Relaxed crystal structures

CsNbS3 (P63mc), relaxed in r2SCAN+rVV10:
{"group": "P6_3mc", "cell": {"a": 7.277, "c": 6.026}, "sites": [["Cs", "2b", "1/3", "2/3", 0], ["Nb", "2a", 0, 0, 0.1943], ["S", "6c", 0.1572, 0.8428, 0.4999]]}

CsTaS3 (Pna21), relaxed in r2SCAN+rVV10:
{"group": "Pna2_1", "cell": {"a": 12.65, "b": 7.315, "c": 6.003}, "sites": [["Cs", "4a", 0.1699, 0.0048, 0], ["Ta", "4a", 0.0041, 0.4534, 0.2835], ["S", "4a", 0.0766, 0.7182, 0.4857], ["S", "4a", 0.0813, 0.2452, 0.5027], ["S", "4a", 0.1501, 0.5108, -0.001]]}

CsTaSe3 (Pna21), relaxed in r2SCAN+rVV10:
{"group": "Pna2_1", "cell": {"a": 13.076, "b": 7.513, "c": 6.146}, "sites": [["Cs", "4a", 0.1693, 0.0084, 0], ["Ta", "4a", -0.0146, 0.4684, 0.2802], ["Se", "4a", 0.0756, 0.7335, 0.4805], ["Se", "4a", 0.0773, 0.256, 0.5062], ["Se", "4a", 0.1635, 0.5076, 0.0092]]}

RbTaS3 (Pna21), relaxed in r2SCAN+rVV10:
{"group": "Pna2_1", "cell": {"a": 12.25, "b": 7.087, "c": 5.978}, "sites": [["Rb", "4a", 0.1702, 0.0052, 0], ["Ta", "4a", 0.0028, 0.4503, 0.2815], ["S", "4a", 0.0799, 0.7247, 0.4827], ["S", "4a", 0.082, 0.2365, 0.5043], ["S", "4a", 0.1553, 0.509, -0.0011]]}

CsTaS3 (Pnma), relaxed in r2SCAN+rVV10:
{"group": "Pnma", "cell": {"a": 6.166, "b": 7.209, "c": 12.966}, "sites": [["Cs", "4c", 0.1981, 0.25, 0.9246], ["Ta", "4c", 0.037, 0.25, 0.2889], ["S", "4c", 0.197, 0.25, 0.4413], ["S", "8d", 0.2402, 0.4777, 0.1966]]}

CsTaS3 (Cmc21), relaxed in r2SCAN+rVV10:
{"group": "Cmc2_1", "cell": {"a": 7.294, "b": 12.699, "c": 6.021}, "sites": [["Cs", "4a", 0, 0.6682, 0.245], ["Ta", "4a", 0, 0.0284, 0.0333], ["S", "4a", 0, 0.1725, 0.2446], ["S", "8b", 0.2272, -0.0672, 0.2398]]}

CsTaTe3 (P63/mmc), relaxed in r2SCAN+rVV10:
{"group": "P6_3/mmc", "cell": {"a": 8.068, "c": 6.316}, "sites": [["Cs", "2c", "1/3", "2/3", 0.25], ["Ta", "2a", 0, 0, 0], ["Te", "6h", 0.8355, 0.671, 0.25]]}
